Relaxed structures: K2GeCl6

Shear strain was applied to K2GeCl6 between [100] and [001]. The strain is the decrease of the right angle between them, in hundredths of a radian. Indices refer to the conventional cell of the ordered crystal (I4/m). Only the atoms relaxed in the strained cells.

K2GeCl6 (I4/m), relaxed in PBEsol:
{"group": "I4/m", "cell": {"a": 6.827, "c": 9.904}, "sites": [["Cl", "4e", 0, 0, 0.2333], ["Cl", "8h", 0.2091, 0.2647, 0], ["Ge", "2a", 0, 0, 0], ["K", "4d", 0, 0.5, 0.25]]}

K2GeCl6 (I4/m), +1.5% shear strain between [100] and [001], relaxed in r2SCAN:
{"group": "P-1", "cell": {"a": 6.889, "b": 6.89, "c": 6.904, "alpha": 119.22, "beta": 119.93, "gamma": 90.0}, "sites": [["Cl", "2i", 0.218, 0.2593, 0.006], ["Cl", "2i", 0.2266, 0.2298, 0.4672], ["Cl", "2i", 0.2602, 0.7889, 0.0079], ["Ge", "1a", 0, 0, 0], ["K", "2i", 0.2513, 0.7484, 0.5001]]}

K2GeCl6 (I4/m), +1.5% shear strain between [100] and [001], relaxed in PBEsol:
{"group": "P-1", "cell": {"a": 6.827, "b": 6.827, "c": 6.879, "alpha": 119.04, "beta": 119.75, "gamma": 90.0}, "sites": [["Cl", "2i", 0.2101, 0.2656, 0.0019], ["Cl", "2i", 0.2298, 0.2301, 0.4666], ["Cl", "2i", 0.2671, 0.7933, 0.0049], ["Ge", "1a", 0, 0, 0], ["K", "2i", 0.2519, 0.7484, 0.5001]]}

K2GeCl6 (I4/m), +3% shear strain between [100] and [001], relaxed in r2SCAN:
{"group": "P-1", "cell": {"a": 6.868, "b": 6.868, "c": 6.89, "alpha": 61.31, "beta": 61.31, "gamma": 60.21}, "sites": [["Cl", "2i", 0.2074, 0.7784, 0.2636], ["Cl", "2i", 0.2477, 0.7351, 0.7937], ["Cl", "2i", 0.2493, 0.2175, 0.7746], ["Ge", "1a", 0, 0, 0], ["K", "2i", 0.2478, 0.2525, 0.2531]]}

K2GeCl6 (I4/m), +3% shear strain between [100] and [001], relaxed in PBEsol:
{"group": "P-1", "cell": {"a": 6.827, "b": 6.828, "c": 6.842, "alpha": 118.51, "beta": 119.93, "gamma": 90.0}, "sites": [["Cl", "2i", 0.2155, 0.2709, 0.0129], ["Cl", "2i", 0.2183, 0.2245, 0.4662], ["Cl", "2i", 0.2725, 0.7987, 0.0162], ["Ge", "1a", 0, 0, 0], ["K", "2i", 0.2531, 0.747, 0.5003]]}

K2GeCl6 (I4/m), +4.5% shear strain between [100] and [001], relaxed in r2SCAN:
{"group": "P-1", "cell": {"a": 6.831, "b": 6.831, "c": 6.891, "alpha": 61.85, "beta": 61.85, "gamma": 60.57}, "sites": [["Cl", "2i", 0.2042, 0.7766, 0.2664], ["Cl", "2i", 0.2442, 0.7312, 0.7977], ["Cl", "2i", 0.2553, 0.211, 0.7784], ["Ge", "1a", 0, 0, 0], ["K", "2i", 0.2466, 0.2541, 0.2546]]}

K2GeCl6 (I4/m), +4.5% shear strain between [100] and [001], relaxed in PBEsol:
{"group": "P-1", "cell": {"a": 6.806, "b": 6.806, "c": 6.829, "alpha": 62.03, "beta": 62.03, "gamma": 60.21}, "sites": [["Cl", "2i", 0.2001, 0.7813, 0.2731], ["Cl", "2i", 0.2517, 0.7246, 0.8016], ["Cl", "2i", 0.2544, 0.2113, 0.7796], ["Ge", "1a", 0, 0, 0], ["K", "2i", 0.2464, 0.2544, 0.2544]]}
